Relaxed crystal structures

CuZnGaTe3 (Cm), relaxed in r2SCAN+rVV10:
{"group": "Cm", "cell": {"a": 14.113, "b": 4.265, "c": 6.022, "beta": 115.24}, "sites": [["Cu", "2a", 0, 0, 0], ["Zn", "2a", 0.336, 0, 0.3438], ["Ga", "2a", 0.664, 0, 0.6842], ["Te", "2a", 0.1624, 0, 0.4142], ["Te", "2a", 0.4986, 0, 0.769], ["Te", "2a", 0.8377, 0, 0.0899]]}
